Relaxed structures from a DFT study of Hf(NEt2)4 adsorbed on hydroxylated anatase TiO2(001), with 4.7 terminal OH per nm²

They can include metastable forms and reference structures, such as a clean host or a free molecule. Learned potentials proposed many of the starting structures, and made any amorphous part.

A slab (C16H64HfN4O156Ti72), relaxed in r2SCAN+rVV10 with the first 126 atoms held:
313
Lattice="16.0162 0 0 0 16.0162 0 0 0 36" pbc="T T F"
H 9.958 5.551 5
H 1.95 13.559 5
H 14.754 0.463 5.51
H 6.746 8.471 5.51
H 10.25 1.409 5.616
H 2.242 9.417 5.616
O 10.219 4.954 5.709
H 6.497 6.484 5.725
O 2.211 12.962 5.709
H 14.505 14.492 5.725
H 12.298 1.502 5.768
O 13.131 2.053 5.821
H 9.249 3.735 5.76
O 5.84 5.739 5.788
O 7.384 7.803 5.818
H 4.29 9.51 5.768
O 5.123 10.061 5.821
H 1.241 11.743 5.76
O 13.848 13.747 5.788
O 15.392 15.811 5.818
O 10.915 0.749 5.883
O 8.667 2.93 5.881
O 2.907 8.757 5.883
O 0.658 10.938 5.881
O 6.492 1.167 6.598
O 1.571 1.506 6.622
O 3.839 3.863 6.621
O 14.852 4.218 6.598
O 1.2 6.479 6.627
O 14.5 9.176 6.598
O 9.579 9.515 6.622
O 11.848 11.871 6.621
O 6.844 12.226 6.598
O 9.208 14.487 6.627
O 12.167 6.858 6.658
O 4.159 14.866 6.658
Ti 13.693 2.987 7.22
Ti 5.073 5.052 7.205
Ti 11.011 5.653 7.233
Ti 5.685 10.995 7.22
Ti 13.081 13.06 7.205
Ti 3.003 13.661 7.233
Ti 0.365 0.361 7.269
Ti 7.715 2.343 7.252
Ti 2.356 7.69 7.28
Ti 8.373 8.369 7.269
Ti 15.723 10.351 7.252
Ti 10.364 15.698 7.28
Ti 5.368 0.027 7.417
Ti 2.706 2.705 7.414
Ti 0.011 5.345 7.405
Ti 13.376 8.035 7.417
Ti 10.714 10.713 7.414
Ti 8.019 13.353 7.405
O 12.133 4.129 7.643
O 9.47 6.822 7.65
O 4.125 12.137 7.643
O 1.462 14.83 7.65
O 6.531 3.824 7.693
O 3.888 6.589 7.657
O 14.539 11.832 7.693
O 11.896 14.597 7.657
O 9.057 1.023 7.778
O 4.028 1.355 7.785
O 14.994 1.624 7.752
O 1.326 3.99 7.78
O 14.694 6.686 7.775
O 1.049 9.031 7.778
O 12.036 9.363 7.785
O 6.986 9.632 7.752
O 9.335 11.998 7.78
O 6.686 14.694 7.775
O 0.06 0.046 9.237
O 10.711 0.019 9.233
O 8.052 2.701 9.218
O 13.377 2.707 9.204
O 5.367 5.364 9.187
O 10.733 5.395 9.197
O 2.703 8.027 9.233
O 8.069 8.054 9.237
O 0.044 10.709 9.218
O 5.369 10.715 9.204
O 2.725 13.403 9.197
O 13.375 13.373 9.187
O 5.392 0.047 9.333
O 2.711 2.708 9.337
O 0.035 5.372 9.328
O 13.4 8.055 9.333
O 10.719 10.716 9.337
O 8.043 13.38 9.328
Ti 6.707 4.029 9.633
Ti 12.032 4.013 9.639
Ti 4.057 6.707 9.639
Ti 9.362 6.693 9.65
Ti 4.024 12.021 9.639
Ti 14.715 12.037 9.633
Ti 1.354 14.701 9.65
Ti 12.065 14.715 9.639
Ti 4.034 1.363 9.728
Ti 9.363 1.35 9.663
Ti 14.718 1.375 9.658
Ti 1.37 4.038 9.727
Ti 14.708 6.693 9.728
Ti 1.355 9.358 9.663
Ti 6.71 9.383 9.658
Ti 12.042 9.371 9.728
Ti 9.378 12.046 9.727
Ti 6.7 14.701 9.728
O 2.705 0.021 10.096
O 8.034 0.018 10.125
O 13.389 0.027 10.058
O 0.03 2.708 10.119
O 5.373 2.7 10.103
O 10.705 2.7 10.059
O 2.707 5.369 10.093
O 8.041 5.367 10.06
O 13.372 5.361 10.093
O 0.026 8.026 10.125
O 5.381 8.035 10.058
O 10.713 8.029 10.096
O 2.697 10.708 10.059
O 8.038 10.716 10.119
O 13.381 10.708 10.103
O 0.033 13.375 10.06
O 5.364 13.369 10.093
O 10.715 13.377 10.093
O 12.053 4.016 11.607
O 9.365 6.694 11.637
O 4.043 12.025 11.608
O 1.357 14.703 11.636
O 4.042 1.357 11.688
O 9.379 1.375 11.695
O 14.703 1.356 11.658
O 1.363 4.032 11.673
O 6.716 4.033 11.68
O 4.056 6.699 11.671
O 14.707 6.694 11.7
O 1.369 9.384 11.694
O 6.697 9.363 11.656
O 12.05 9.366 11.689
O 9.372 12.038 11.673
O 14.723 12.046 11.68
O 6.7 14.702 11.699
O 12.063 14.708 11.671
Ti 2.694 0.012 12.027
Ti 0.019 2.687 12.039
Ti 13.372 5.353 12.028
Ti 10.703 8.018 12.026
Ti 8.027 10.694 12.038
Ti 5.364 13.362 12.029
Ti 13.368 0.017 12.102
Ti 8.056 0.056 12.124
Ti 5.387 2.708 12.126
Ti 10.726 2.704 12.082
Ti 8.031 5.349 12.092
Ti 2.716 5.368 12.094
Ti 5.359 8.027 12.103
Ti 0.05 8.063 12.122
Ti 2.718 10.71 12.082
Ti 13.394 10.72 12.124
Ti 0.024 13.359 12.093
Ti 10.718 13.38 12.094
O 1.375 1.369 12.424
O 14.703 4.019 12.439
O 12.034 6.684 12.424
O 9.382 9.375 12.424
O 6.697 12.027 12.436
O 4.029 14.696 12.422
O 12.053 1.355 12.539
O 4.053 4.044 12.539
O 9.398 4.059 12.507
O 1.37 6.71 12.524
O 6.737 6.721 12.543
O 4.045 9.366 12.536
O 1.389 12.07 12.507
O 12.06 12.057 12.539
O 9.373 14.715 12.53
O 14.75 14.736 12.546
O 6.713 1.359 12.579
O 14.72 9.37 12.574
O 2.683 0.006 13.974
O 0.011 2.668 13.993
O 10.991 2.992 13.983
O 2.423 5.097 13.993
O 13.319 5.308 13.98
O 10.695 8.017 13.971
O 8.02 10.674 13.995
O 2.97 10.988 13.986
O 10.422 13.102 13.994
O 5.318 13.319 13.981
O 13.463 0.099 14.101
O 5.185 2.535 14.071
O 8.153 5.446 14.091
O 15.949 7.898 14.114
O 5.466 8.123 14.092
O 13.203 10.555 14.072
O 0.148 13.462 14.092
O 7.941 15.904 14.117
Ti 1.363 1.352 14.337
Ti 12.04 6.693 14.347
Ti 9.372 9.36 14.334
Ti 4.036 14.704 14.343
Ti 14.684 4.003 14.357
Ti 6.678 12.012 14.355
Ti 12.328 1.664 14.517
Ti 3.696 3.706 14.513
Ti 9.704 4.356 14.475
Ti 1.038 6.364 14.472
Ti 6.987 6.991 14.505
Ti 4.323 9.679 14.52
Ti 11.708 11.725 14.508
Ti 1.696 12.365 14.474
Ti 9.036 14.37 14.482
Ti 14.997 15.004 14.51
Ti 6.393 1.063 14.561
Ti 14.404 9.073 14.55
O 0.181 0.144 15.095
O 2.508 2.486 15.142
O 15.853 5.189 15.096
O 10.833 5.571 15.145
O 13.201 7.847 15.117
O 8.195 8.141 15.085
O 10.523 10.503 15.126
O 7.828 13.201 15.116
O 2.835 13.57 15.137
O 5.197 15.843 15.127
O 13.568 2.804 15.155
O 5.553 10.832 15.161
O 11.362 1.118 15.907
O 9.153 3.332 15.907
O 4.28 4.614 15.917
O 2.057 6.913 15.916
O 3.375 9.115 15.911
O 1.13 11.353 15.911
O 12.281 12.629 15.924
O 10.074 14.918 15.91
H 10.822 0.276 15.975
O 7.064 1.813 15.999
H 7.813 2.467 16.046
H 5.07 5.221 16.009
O 6.274 6.214 16.024
H 2.825 8.281 15.978
O 15.072 9.815 16
H 15.818 10.473 16.046
H 13.076 13.226 16.021
O 14.301 14.207 16.037
H 9.823 2.676 16.176
H 2.714 6.249 16.188
H 1.799 10.705 16.197
H 10.738 14.256 16.172
H 13.66 5.352 16.556
H 10.821 8.431 16.724
H 14.919 13.926 16.721
H 6.863 5.978 16.754
H 11.919 3.895 16.999
H 15.493 6.835 17.294
H 12.768 9.738 17.378
H 8.459 9.06 17.479
C 13.876 5.452 17.635
H 13.938 7.615 17.573
H 9.635 10.356 17.71
C 10.498 8.365 17.778
H 14.574 4.635 17.873
H 8.523 5.631 17.855
C 14.57 6.779 17.873
H 10.1 7.335 17.884
C 9.357 9.351 18.029
C 11.994 4.018 18.09
H 13.698 2.663 18.235
N 12.639 5.299 18.379
C 12.381 9.75 18.41
H 12.136 1.897 18.478
H 10.968 4.05 18.467
H 11.712 10.62 18.464
C 12.711 2.804 18.677
H 6.932 5.667 18.695
N 11.642 8.528 18.662
C 7.996 5.427 18.794
H 14.84 6.901 18.926
H 8.072 4.353 18.973
H 9.116 9.389 19.094
H 14.093 10.852 19.093
H 14.223 9.115 19.364
C 13.533 9.959 19.375
Hf 11.793 6.717 19.593
H 8.529 7.307 19.691
H 12.832 2.913 19.758
C 8.614 6.244 19.931
N 10.004 5.921 20.185
H 13.176 10.091 20.398
H 14.434 5.486 20.53
H 9.549 3.899 20.596
H 11.217 4.345 20.839
H 8.013 6.095 20.839
C 10.189 4.707 20.98
N 12.99 6.795 21.266
H 11.425 9.068 21.316
C 14.165 5.961 21.477
H 15.02 6.591 21.773
H 13.159 4.191 22.22
C 11.466 8.498 22.248
H 10.6 7.834 22.273
C 12.764 7.715 22.37
H 13.612 8.418 22.438
C 9.952 4.894 22.475
C 13.971 4.858 22.519
H 14.882 4.263 22.615
H 8.958 5.299 22.676
H 10.693 5.58 22.889
H 10.036 3.941 23.002
H 11.374 9.206 23.074
H 12.751 7.173 23.327
H 13.732 5.261 23.504

A slab (C16H64HfN4O156Ti72), relaxed in r2SCAN+rVV10 with the first 126 atoms held:
313
Lattice="16.0162 0 0 0 16.0162 0 0 0 36" pbc="T T F"
H 9.958 5.551 5
H 1.95 13.559 5
H 14.754 0.463 5.51
H 6.746 8.471 5.51
H 10.25 1.409 5.616
H 2.242 9.417 5.616
O 10.219 4.954 5.709
H 6.497 6.484 5.725
O 2.211 12.962 5.709
H 14.505 14.492 5.725
H 12.298 1.502 5.768
O 13.131 2.053 5.821
H 9.249 3.735 5.76
O 5.84 5.739 5.788
O 7.384 7.803 5.818
H 4.29 9.51 5.768
O 5.123 10.061 5.821
H 1.241 11.743 5.76
O 13.848 13.747 5.788
O 15.392 15.811 5.818
O 10.915 0.749 5.883
O 8.667 2.93 5.881
O 2.907 8.757 5.883
O 0.658 10.938 5.881
O 6.492 1.167 6.598
O 1.571 1.506 6.622
O 3.839 3.863 6.621
O 14.852 4.218 6.598
O 1.2 6.479 6.627
O 14.5 9.176 6.598
O 9.579 9.515 6.622
O 11.848 11.871 6.621
O 6.844 12.226 6.598
O 9.208 14.487 6.627
O 12.167 6.858 6.658
O 4.159 14.866 6.658
Ti 13.693 2.987 7.22
Ti 5.073 5.052 7.205
Ti 11.011 5.653 7.233
Ti 5.685 10.995 7.22
Ti 13.081 13.06 7.205
Ti 3.003 13.661 7.233
Ti 0.365 0.361 7.269
Ti 7.715 2.343 7.252
Ti 2.356 7.69 7.28
Ti 8.373 8.369 7.269
Ti 15.723 10.351 7.252
Ti 10.364 15.698 7.28
Ti 5.368 0.027 7.417
Ti 2.706 2.705 7.414
Ti 0.011 5.345 7.405
Ti 13.376 8.035 7.417
Ti 10.714 10.713 7.414
Ti 8.019 13.353 7.405
O 12.133 4.129 7.643
O 9.47 6.822 7.65
O 4.125 12.137 7.643
O 1.462 14.83 7.65
O 6.531 3.824 7.693
O 3.888 6.589 7.657
O 14.539 11.832 7.693
O 11.896 14.597 7.657
O 9.057 1.023 7.778
O 4.028 1.355 7.785
O 14.994 1.624 7.752
O 1.326 3.99 7.78
O 14.694 6.686 7.775
O 1.049 9.031 7.778
O 12.036 9.363 7.785
O 6.986 9.632 7.752
O 9.335 11.998 7.78
O 6.686 14.694 7.775
O 0.06 0.046 9.237
O 10.711 0.019 9.233
O 8.052 2.701 9.218
O 13.377 2.707 9.204
O 5.367 5.364 9.187
O 10.733 5.395 9.197
O 2.703 8.027 9.233
O 8.069 8.054 9.237
O 0.044 10.709 9.218
O 5.369 10.715 9.204
O 2.725 13.403 9.197
O 13.375 13.373 9.187
O 5.392 0.047 9.333
O 2.711 2.708 9.337
O 0.035 5.372 9.328
O 13.4 8.055 9.333
O 10.719 10.716 9.337
O 8.043 13.38 9.328
Ti 6.707 4.029 9.633
Ti 12.032 4.013 9.639
Ti 4.057 6.707 9.639
Ti 9.362 6.693 9.65
Ti 4.024 12.021 9.639
Ti 14.715 12.037 9.633
Ti 1.354 14.701 9.65
Ti 12.065 14.715 9.639
Ti 4.034 1.363 9.728
Ti 9.363 1.35 9.663
Ti 14.718 1.375 9.658
Ti 1.37 4.038 9.727
Ti 14.708 6.693 9.728
Ti 1.355 9.358 9.663
Ti 6.71 9.383 9.658
Ti 12.042 9.371 9.728
Ti 9.378 12.046 9.727
Ti 6.7 14.701 9.728
O 2.705 0.021 10.096
O 8.034 0.018 10.125
O 13.389 0.027 10.058
O 0.03 2.708 10.119
O 5.373 2.7 10.103
O 10.705 2.7 10.059
O 2.707 5.369 10.093
O 8.041 5.367 10.06
O 13.372 5.361 10.093
O 0.026 8.026 10.125
O 5.381 8.035 10.058
O 10.713 8.029 10.096
O 2.697 10.708 10.059
O 8.038 10.716 10.119
O 13.381 10.708 10.103
O 0.033 13.375 10.06
O 5.364 13.369 10.093
O 10.715 13.377 10.093
O 14.702 1.359 11.65
O 12.048 4.022 11.607
O 9.362 6.7 11.635
O 4.055 12.02 11.597
O 1.358 14.697 11.632
O 4.03 1.365 11.692
O 9.364 1.383 11.693
O 1.375 4.015 11.673
O 6.713 4.038 11.681
O 4.058 6.695 11.671
O 14.71 6.693 11.698
O 1.378 9.372 11.694
O 6.695 9.364 11.659
O 12.05 9.367 11.687
O 9.371 12.039 11.669
O 14.736 12.025 11.68
O 6.695 14.706 11.7
O 12.046 14.718 11.675
Ti 2.682 0.014 12.032
Ti 0.024 2.673 12.043
Ti 13.374 5.351 12.029
Ti 10.702 8.024 12.027
Ti 8.03 10.697 12.04
Ti 5.361 13.364 12.031
Ti 13.387 0.009 12.115
Ti 8.054 0.056 12.126
Ti 5.383 2.712 12.129
Ti 10.729 2.696 12.077
Ti 2.711 5.364 12.096
Ti 8.034 5.351 12.092
Ti 5.357 8.027 12.101
Ti 0.051 8.063 12.125
Ti 2.716 10.719 12.072
Ti 13.401 10.72 12.127
Ti 0.012 13.372 12.1
Ti 10.726 13.38 12.094
O 1.333 1.325 12.435
O 14.703 4.014 12.435
O 12.034 6.687 12.42
O 9.384 9.379 12.428
O 6.696 12.027 12.439
O 4.016 14.684 12.425
O 12.032 1.364 12.523
O 4.053 4.046 12.544
O 9.392 4.067 12.508
O 1.363 6.698 12.531
O 4.045 9.351 12.542
O 1.393 12.043 12.499
O 12.066 12.059 12.54
O 9.366 14.714 12.532
O 14.707 14.687 12.53
O 6.701 1.354 12.582
O 6.739 6.731 12.552
O 14.719 9.359 12.579
O 2.69 0.008 13.977
O 13.545 0.225 14.05
O 0.027 2.689 13.997
O 10.986 2.999 13.982
O 2.408 5.085 13.993
O 13.341 5.33 13.979
O 10.704 8.027 13.975
O 8.042 10.699 13.995
O 3.058 11.053 13.95
O 10.408 13.086 13.986
O 5.329 13.331 13.983
O 5.2 2.553 14.082
O 8.171 5.473 14.093
O 15.964 7.907 14.123
O 5.464 8.122 14.115
O 13.206 10.551 14.073
O 0.232 13.504 14.061
O 7.949 15.916 14.125
Ti 12.052 6.704 14.338
Ti 9.386 9.376 14.344
Ti 4.035 14.706 14.348
Ti 1.343 1.33 14.372
Ti 14.704 4.017 14.353
Ti 6.689 12.023 14.357
Ti 12.358 1.699 14.489
Ti 3.691 3.707 14.516
Ti 9.714 4.371 14.463
Ti 1.038 6.367 14.484
Ti 6.997 7.013 14.503
Ti 4.336 9.697 14.505
Ti 11.718 11.731 14.514
Ti 1.729 12.376 14.452
Ti 9.044 14.374 14.478
Ti 6.393 1.065 14.565
Ti 14.407 9.075 14.563
Ti 15.022 15.002 14.557
O 2.524 2.487 15.142
O 15.841 5.209 15.133
O 10.856 5.572 15.138
O 13.215 7.843 15.132
O 8.202 8.171 15.096
O 7.829 13.22 15.127
O 5.198 15.852 15.14
O 0.22 0.208 15.229
O 13.567 2.86 15.178
O 10.538 10.502 15.159
O 5.575 10.832 15.167
O 2.864 13.577 15.176
O 1.198 11.258 15.813
H 10.884 0.254 15.929
O 11.432 1.095 15.893
O 9.129 3.358 15.898
O 4.239 4.628 15.943
O 2.099 6.907 15.902
H 2.812 8.298 15.943
O 3.296 9.174 15.862
O 12.32 12.685 15.879
H 13.138 13.307 15.891
O 14.267 14.253 15.88
O 10.13 14.906 15.887
O 7.055 1.807 16.021
H 7.794 2.47 16.048
H 5.037 5.224 16.007
O 6.305 6.17 16.01
O 15.075 9.82 16.015
H 1.854 10.547 15.976
H 15.837 10.459 16.015
H 2.772 6.242 16.137
H 10.82 14.241 16.072
H 9.792 2.697 16.162
H 6.944 5.736 16.588
H 2.579 0.865 16.93
H 13.507 1.01 17.148
H 0.663 2.632 17.342
H 2.601 15.182 17.322
H 14.424 15.007 17.402
H 15.184 1.188 17.637
H 14.559 12.456 17.646
H 4.814 0.182 17.742
H 2.36 2.926 17.697
C 2.656 0.163 17.768
H 2.573 12.628 17.831
C 14.194 0.901 17.99
H 0.614 11.16 18.145
C 1.377 2.81 18.15
H 12.165 15.562 18.219
H 12.824 13.939 18.253
N 14.264 15.459 18.333
C 4.004 0.368 18.449
H 14.2 10.984 18.543
H 1.117 3.756 18.629
C 14.695 11.953 18.606
N 1.504 0.334 18.653
C 12.912 14.926 18.707
H 4.115 1.393 18.809
H 13.873 2.831 18.845
C 2.303 12.941 18.849
C 0.152 11.788 18.915
N 0.845 13.067 18.959
H 2.751 13.933 18.995
C 13.732 1.787 19.129
C 1.352 1.69 19.186
H 12.672 1.647 19.344
Hf 0.229 14.943 19.326
H 4.121 15.713 19.304
H 14.188 12.528 19.388
H 0.389 1.736 19.712
H 2.627 10.96 19.688
H 4.021 12.031 19.775
H 2.116 1.896 19.949
H 0.273 11.252 19.869
C 2.934 11.992 19.861
H 14.29 1.607 20.052
C 12.644 14.835 20.195
H 11.631 14.46 20.351
H 13.334 14.149 20.687
H 12.729 15.801 20.691
H 2.657 12.266 20.881
H 15.521 13.041 21.317
N 15.968 15.077 21.329
H 0.425 1.07 21.591
C 15.646 13.844 22.052
C 0.155 0.21 22.206
H 14.08 0.742 22.438
H 1.67 13.379 22.604
H 14.675 13.942 22.558
H 1.019 0.038 22.863
C 14.961 0.574 23.06
C 0.682 13.413 23.067
H 0.446 12.42 23.452
H 15.162 1.488 23.622
H 14.719 15.808 23.781
H 0.73 14.095 23.917

A slab (C16H64HfN4O156Ti72), relaxed in r2SCAN+rVV10 with the first 126 atoms held:
313
Lattice="16.0162 0 0 0 16.0162 0 0 0 36" pbc="T T F"
H 9.958 5.551 5
H 1.95 13.559 5
H 14.754 0.463 5.51
H 6.746 8.471 5.51
H 10.25 1.409 5.616
H 2.242 9.417 5.616
O 10.219 4.954 5.709
H 6.497 6.484 5.725
O 2.211 12.962 5.709
H 14.505 14.492 5.725
H 12.298 1.502 5.768
O 13.131 2.053 5.821
H 9.249 3.735 5.76
O 5.84 5.739 5.788
O 7.384 7.803 5.818
H 4.29 9.51 5.768
O 5.123 10.061 5.821
H 1.241 11.743 5.76
O 13.848 13.747 5.788
O 15.392 15.811 5.818
O 10.915 0.749 5.883
O 8.667 2.93 5.881
O 2.907 8.757 5.883
O 0.658 10.938 5.881
O 6.492 1.167 6.598
O 1.571 1.506 6.622
O 3.839 3.863 6.621
O 14.852 4.218 6.598
O 1.2 6.479 6.627
O 14.5 9.176 6.598
O 9.579 9.515 6.622
O 11.848 11.871 6.621
O 6.844 12.226 6.598
O 9.208 14.487 6.627
O 12.167 6.858 6.658
O 4.159 14.866 6.658
Ti 13.693 2.987 7.22
Ti 5.073 5.052 7.205
Ti 11.011 5.653 7.233
Ti 5.685 10.995 7.22
Ti 13.081 13.06 7.205
Ti 3.003 13.661 7.233
Ti 0.365 0.361 7.269
Ti 7.715 2.343 7.252
Ti 2.356 7.69 7.28
Ti 8.373 8.369 7.269
Ti 15.723 10.351 7.252
Ti 10.364 15.698 7.28
Ti 5.368 0.027 7.417
Ti 2.706 2.705 7.414
Ti 0.011 5.345 7.405
Ti 13.376 8.035 7.417
Ti 10.714 10.713 7.414
Ti 8.019 13.353 7.405
O 12.133 4.129 7.643
O 9.47 6.822 7.65
O 4.125 12.137 7.643
O 1.462 14.83 7.65
O 6.531 3.824 7.693
O 3.888 6.589 7.657
O 14.539 11.832 7.693
O 11.896 14.597 7.657
O 9.057 1.023 7.778
O 4.028 1.355 7.785
O 14.994 1.624 7.752
O 1.326 3.99 7.78
O 14.694 6.686 7.775
O 1.049 9.031 7.778
O 12.036 9.363 7.785
O 6.986 9.632 7.752
O 9.335 11.998 7.78
O 6.686 14.694 7.775
O 0.06 0.046 9.237
O 10.711 0.019 9.233
O 8.052 2.701 9.218
O 13.377 2.707 9.204
O 5.367 5.364 9.187
O 10.733 5.395 9.197
O 2.703 8.027 9.233
O 8.069 8.054 9.237
O 0.044 10.709 9.218
O 5.369 10.715 9.204
O 2.725 13.403 9.197
O 13.375 13.373 9.187
O 5.392 0.047 9.333
O 2.711 2.708 9.337
O 0.035 5.372 9.328
O 13.4 8.055 9.333
O 10.719 10.716 9.337
O 8.043 13.38 9.328
Ti 6.707 4.029 9.633
Ti 12.032 4.013 9.639
Ti 4.057 6.707 9.639
Ti 9.362 6.693 9.65
Ti 4.024 12.021 9.639
Ti 14.715 12.037 9.633
Ti 1.354 14.701 9.65
Ti 12.065 14.715 9.639
Ti 4.034 1.363 9.728
Ti 9.363 1.35 9.663
Ti 14.718 1.375 9.658
Ti 1.37 4.038 9.727
Ti 14.708 6.693 9.728
Ti 1.355 9.358 9.663
Ti 6.71 9.383 9.658
Ti 12.042 9.371 9.728
Ti 9.378 12.046 9.727
Ti 6.7 14.701 9.728
O 2.705 0.021 10.096
O 8.034 0.018 10.125
O 13.389 0.027 10.058
O 0.03 2.708 10.119
O 5.373 2.7 10.103
O 10.705 2.7 10.059
O 2.707 5.369 10.093
O 8.041 5.367 10.06
O 13.372 5.361 10.093
O 0.026 8.026 10.125
O 5.381 8.035 10.058
O 10.713 8.029 10.096
O 2.697 10.708 10.059
O 8.038 10.716 10.119
O 13.381 10.708 10.103
O 0.033 13.375 10.06
O 5.364 13.369 10.093
O 10.715 13.377 10.093
O 14.706 1.356 11.649
O 12.046 4.022 11.611
O 9.363 6.699 11.635
O 4.054 12.018 11.601
O 1.354 14.701 11.637
O 4.033 1.365 11.688
O 9.363 1.383 11.693
O 1.371 4.021 11.671
O 6.711 4.039 11.683
O 4.06 6.692 11.672
O 14.713 6.691 11.698
O 1.377 9.373 11.693
O 6.696 9.364 11.658
O 12.049 9.367 11.686
O 9.373 12.038 11.67
O 14.735 12.024 11.678
O 6.696 14.707 11.699
O 12.045 14.72 11.675
Ti 2.682 0.015 12.029
Ti 0.024 2.674 12.042
Ti 13.374 5.351 12.028
Ti 10.702 8.022 12.026
Ti 8.031 10.696 12.038
Ti 5.362 13.362 12.029
Ti 13.385 0.013 12.114
Ti 8.051 0.058 12.126
Ti 5.379 2.711 12.132
Ti 10.729 2.693 12.081
Ti 8.034 5.349 12.092
Ti 2.712 5.36 12.097
Ti 5.357 8.025 12.101
Ti 0.052 8.06 12.125
Ti 2.715 10.716 12.075
Ti 13.399 10.719 12.125
Ti 0.006 13.371 12.102
Ti 10.726 13.383 12.094
O 1.347 1.34 12.431
O 14.702 4.014 12.433
O 12.037 6.691 12.419
O 9.384 9.378 12.428
O 6.699 12.028 12.436
O 4.023 14.689 12.418
O 12.032 1.365 12.526
O 9.394 4.069 12.509
O 1.369 6.702 12.533
O 4.05 9.352 12.542
O 1.395 12.048 12.497
O 12.065 12.058 12.538
O 9.363 14.714 12.53
O 14.702 14.685 12.53
O 6.7 1.357 12.587
O 4.048 4.042 12.552
O 6.743 6.733 12.551
O 14.72 9.359 12.578
O 2.711 0.026 13.971
O 13.551 0.233 14.044
O 0.03 2.692 13.996
O 10.964 2.978 13.995
O 2.394 5.07 13.994
O 13.346 5.337 13.976
O 10.706 8.028 13.975
O 8.04 10.696 13.995
O 3.027 11.024 13.961
O 10.417 13.096 13.99
O 5.329 13.329 13.981
O 5.182 2.539 14.085
O 8.174 5.474 14.092
O 15.967 7.91 14.122
O 5.464 8.116 14.116
O 13.203 10.547 14.07
O 0.199 13.474 14.071
O 7.944 15.914 14.123
Ti 12.057 6.709 14.337
Ti 9.385 9.374 14.343
Ti 4.04 14.711 14.338
Ti 1.355 1.335 14.367
Ti 14.706 4.02 14.351
Ti 6.688 12.021 14.353
Ti 12.359 1.695 14.503
Ti 3.678 3.698 14.53
Ti 9.716 4.373 14.466
Ti 1.04 6.368 14.484
Ti 6.999 7.012 14.502
Ti 4.334 9.69 14.511
Ti 11.716 11.727 14.51
Ti 1.714 12.369 14.452
Ti 9.039 14.376 14.476
Ti 6.389 1.064 14.568
Ti 14.412 9.079 14.559
Ti 15.006 14.998 14.559
O 15.836 5.218 15.13
O 10.865 5.569 15.133
O 13.219 7.849 15.133
O 8.202 8.171 15.096
O 7.829 13.216 15.124
O 2.849 13.58 15.136
O 5.203 15.843 15.148
O 0.239 0.188 15.187
O 2.514 2.481 15.188
O 13.557 2.876 15.173
O 10.535 10.503 15.158
O 5.569 10.833 15.162
O 11.468 1.083 15.918
O 9.114 3.396 15.922
O 4.244 4.639 15.931
O 2.106 6.906 15.898
O 3.325 9.162 15.887
O 1.206 11.291 15.868
O 12.33 12.664 15.884
H 13.123 13.319 15.874
O 14.232 14.284 15.888
O 10.108 14.917 15.891
H 10.895 0.262 15.954
O 7.058 1.818 16.013
H 7.792 2.487 16.043
H 5.047 5.232 15.993
O 6.316 6.158 16.008
H 2.826 8.296 15.958
O 15.091 9.837 16.003
H 15.873 10.454 16.008
H 1.871 10.595 16.046
H 2.776 6.24 16.136
H 10.791 14.251 16.089
H 9.779 2.755 16.225
H 6.957 5.693 16.559
H 0.2 2.828 16.711
H 2.607 15.461 16.994
H 14.16 1.408 17.198
H 15.661 0.563 17.397
H 1.692 0.859 17.461
H 14.72 11.884 17.558
H 14.396 14.108 17.579
H 4.059 1.345 17.687
C 15.828 2.683 17.72
H 2.275 12.871 17.674
C 15.053 1.377 17.833
H 12.299 15.056 17.773
C 2.336 0.072 17.854
H 0.2 12.726 17.922
H 3.794 13.723 17.911
H 15.194 3.542 17.951
H 12.886 2.973 18.214
C 15.242 12.457 18.332
C 3.587 0.711 18.439
H 0.662 2.694 18.408
H 12.723 12.615 18.397
C 2.969 13.235 18.431
N 14.492 13.732 18.549
H 4.324 15.985 18.749
H 12.025 1.546 18.767
C 12.194 14.659 18.786
N 1.554 15.297 18.801
H 11.152 14.372 18.933
H 3.378 12.377 18.968
C 13.094 13.457 18.989
C 12.615 2.4 19.102
N 14.701 1.011 19.206
H 3.336 1.329 19.305
H 0.059 10.795 19.391
C 2.296 14.187 19.412
H 12.425 15.469 19.477
C 15.394 11.623 19.587
Hf 15.711 15.347 19.569
H 11.983 3.034 19.726
C 13.843 1.964 19.897
H 14.443 11.196 19.908
H 13.108 13.149 20.037
H 1.592 13.606 20.034
H 3.051 14.568 20.114
H 14.422 2.856 20.173
H 15.797 12.212 20.416
H 13.524 1.506 20.837
H 13.684 15.247 21.284
N 15.734 14.986 21.55
H 1.735 14.859 21.994
C 14.383 15.023 22.107
H 0.759 12.601 22.515
H 14.081 14.031 22.473
C 0.782 14.771 22.519
H 14.531 1.02 22.894
C 14.173 0.039 23.21
C 0.719 13.424 23.231
H 0.777 15.575 23.265
H 13.113 0.118 23.458
H 15.82 13.318 23.816
H 1.562 13.32 23.916
H 14.704 15.777 24.121
